Relaxed structures from a DFT study of a free-standing (110) film of 8 cation layers cut from polar orthorhombic (Pca21) Hf0.5Zr0.5O2; polar axis c, Hf and Zr in alternate planes, with 2 × (O replaced by 2 F) on each face per 37 Å² cell

They can include metastable forms, forms that only their symmetry keeps from distorting, and reference structures, such as a clean host or a free molecule. Many lattices were held, and may come from another functional. Learned potentials proposed many of the starting structures, and made any amorphous part.

A film (8 F, 8 Hf, 28 O and 8 Zr atoms), relaxed in r2SCAN+rVV10:
52
Lattice="5.0607 0 0 0 7.2744 0 0 0 30.3" pbc="T T F"
F 1.436 3.193 6.993
F 0.733 7.245 7.074
F 3.058 0.827 8.58
F 4.969 5.185 8.568
Zr 1.336 3.57 8.844
Hf 1.278 7.091 8.87
O 2.383 5.395 8.952
O 0.558 1.725 9.375
O 3.084 3.202 9.855
Hf 3.751 5.216 10.439
Zr 3.874 1.475 10.546
O 0.022 6.826 10.576
O 0.413 4.027 10.792
O 2.585 7.122 10.818
O 0.013 1.707 12.221
O 2.968 4.708 12.216
Zr 1.287 0.027 12.446
O 2.545 1.948 12.375
Hf 1.232 3.566 12.586
O 0.495 5.526 13.064
O 3.059 7.038 13.583
Hf 3.78 1.703 14.073
Zr 3.772 5.237 14.192
O 5.035 3.374 14.279
O 0.522 0.615 14.418
O 2.509 3.548 14.443
O 3.052 1.19 15.883
O 5.039 5.532 15.858
O 2.505 5.706 16.02
Zr 1.242 3.842 16.109
Hf 1.251 0.102 16.227
O 0.529 2.043 16.716
O 3.028 3.554 17.234
Hf 3.763 5.514 17.714
Zr 3.819 1.778 17.854
O 0.016 7.133 17.925
O 2.545 0.098 18.08
O 0.441 4.374 18.085
O 0.055 1.959 19.483
O 2.947 5.052 19.508
O 2.554 2.254 19.724
Zr 1.346 0.332 19.755
Hf 1.223 3.865 19.861
O 0.556 5.879 20.444
O 3.091 0.082 20.925
O 4.916 3.686 21.348
Hf 3.811 1.99 21.431
Zr 3.87 5.511 21.457
F 0.53 0.98 21.72
F 2.442 3.896 21.734
F 3.27 1.837 23.228
F 3.98 5.89 23.307
